Relaxed structures: I4/mmm Na2HgO2(001) on P3121 GeO2(10-11)

3 cells of Na2HgO2(001) on 1 of GeO2(10-11), with [1-10] along [1-210]; the film is strained by +4.0% and −0.3% in the plane and −0.2% along its normal. The learned potential PET-MAD placed the film on the substrate, for up to three pairs of terminations. DFT then relaxed up to 6 Å on each side of the interface, with the rest of the substrate held and the rest of the film rigid, and the same atoms of each slab alone.

The interface (18 Ge, 9 Hg, 18 Na and 54 O atoms), relaxed in r2SCAN+rVV10:
99
Lattice="4.9275 0 0 -2.4637 7.081 0 0 0 53.76" pbc="T T F"
O 1.524 1.927 7.409
O -0.445 4.033 8.118
Ge 0.605 2.662 8.559
O 2.32 5.785 8.704
Ge -1.002 5.257 9.156
O -0.179 6.808 9.254
Ge 1.492 7.062 9.508
O -0.537 1.62 9.565
O 1.402 3.348 10.045
O -1.032 4.797 10.866
O 1.804 6.716 11.461
Ge 1.156 2.746 11.638
O 2.004 1.218 11.937
Ge 2.807 5.279 12.1
O -0.425 2.464 12.324
Ge 3.618 1 12.526
O 1.726 4.053 12.67
O -1.168 5.784 13.457
O 3.76 0.464 14.168
O 1.726 2.195 14.955
Ge -1.364 5.299 15.13
O -0.559 3.769 15.419
Ge 2.727 0.869 15.515
O 1.905 5.05 15.611
Ge 1.1 3.521 15.9
O -0.737 6.625 16.075
O 3.76 1.275 16.862
O 1.296 3.035 17.573
O -0.737 4.766 18.36
Ge 3.564 0.789 18.535
O 1.905 6.341 18.825
Ge 0.264 3.441 18.92
O 1.905 0.541 19.016
Ge -1.364 6.092 19.306
O 4.19 2.115 19.481
O 1.296 3.846 20.267
O -1.168 5.607 20.979
O 4.199 0.236 21.731
Ge 1.095 3.36 21.935
O 1.898 1.832 22.223
Ge 2.726 6.001 22.331
O -0.567 3.106 22.385
Ge 3.564 1.57 22.66
O 1.728 4.674 22.891
O -1.16 6.383 23.679
O 3.784 1.056 24.301
O 1.868 2.835 25.442
Ge -1.264 5.959 25.367
O -0.455 4.437 25.725
Ge 3.02 1.528 25.798
O 2.044 5.689 25.987
O 1.944 0.16 26.295
Ge 1.179 4.165 26.327
O 4.079 1.731 27.085
O 1.063 4.056 28.061
Na 0.999 1.263 28.192
Na -1.271 3.784 28.163
Na 1.102 6.639 28.166
O -1.64 6.081 28.992
O 2.648 2.1 29.439
Hg 1.492 4.02 30.277
Hg -1.104 6.261 30.882
Hg 3.652 1.771 31.084
O 1.68 4.056 32.317
O -0.698 6.394 32.818
O 4.312 1.631 32.917
Na -0.685 4.045 33.059
Na 1.672 6.361 33.096
Na 1.628 1.645 33.151
Na 4.159 1.661 35.077
Na 1.695 4.021 35.077
Na -0.768 6.381 35.077
O 1.695 1.66 35.442
O -0.769 4.021 35.442
O 1.695 6.381 35.442
Hg 1.692 1.658 37.437
Hg -0.772 4.019 37.437
Hg 1.692 6.379 37.437
O 1.695 1.66 39.431
O -0.769 4.021 39.431
O 1.695 6.381 39.431
Na 4.159 1.661 39.796
Na 1.695 4.021 39.796
Na -0.768 6.381 39.796
Na 1.695 1.661 41.718
Na -0.768 4.021 41.718
Na 1.695 6.381 41.718
O 4.155 1.66 42.072
O 1.691 4.02 42.072
O -0.772 6.38 42.072
Hg 4.159 1.659 44.053
Hg 1.695 4.019 44.053
Hg -0.769 6.38 44.053
O 4.17 1.662 46.044
O 1.706 4.022 46.044
O -0.758 6.383 46.044
Na 1.702 1.663 46.347
Na -0.761 4.023 46.347
Na 1.702 6.384 46.347

The strained slab of I4/mmm Na2HgO2(001) alone (9 Hg, 18 Na and 18 O atoms), relaxed in r2SCAN+rVV10:
45
Lattice="4.9275 0 0 -2.4637 7.081 0 0 0 32" pbc="T T F"
Na 1.714 1.668 7.079
Na -0.75 4.029 7.08
Na 1.714 6.389 7.08
O 4.179 1.668 7.39
O 1.715 4.028 7.39
O -0.749 6.389 7.39
Hg 4.175 1.667 9.371
Hg 1.711 4.027 9.371
Hg -0.753 6.388 9.371
O 4.171 1.665 11.347
O 1.707 4.026 11.347
O -0.757 6.386 11.347
Na 1.708 1.666 11.715
Na -0.756 4.026 11.715
Na 1.708 6.386 11.715
Na 4.172 1.666 13.639
Na 1.708 4.026 13.639
Na -0.756 6.387 13.639
O 1.708 1.666 14.004
O -0.756 4.026 14.004
O 1.708 6.386 14.004
Hg 1.705 1.663 15.999
Hg -0.759 4.024 15.999
Hg 1.705 6.384 15.999
O 1.708 1.666 17.993
O -0.756 4.026 17.993
O 1.708 6.386 17.993
Na 4.172 1.666 18.358
Na 1.708 4.026 18.358
Na -0.756 6.386 18.358
Na 1.708 1.666 20.28
Na -0.756 4.026 20.28
Na 1.708 6.387 20.28
O 4.168 1.665 20.634
O 1.704 4.025 20.634
O -0.76 6.386 20.634
Hg 4.171 1.664 22.615
Hg 1.708 4.025 22.615
Hg -0.756 6.385 22.615
O 4.182 1.667 24.606
O 1.719 4.027 24.606
O -0.745 6.388 24.606
Na 1.715 1.668 24.91
Na -0.749 4.028 24.91
Na 1.715 6.389 24.91
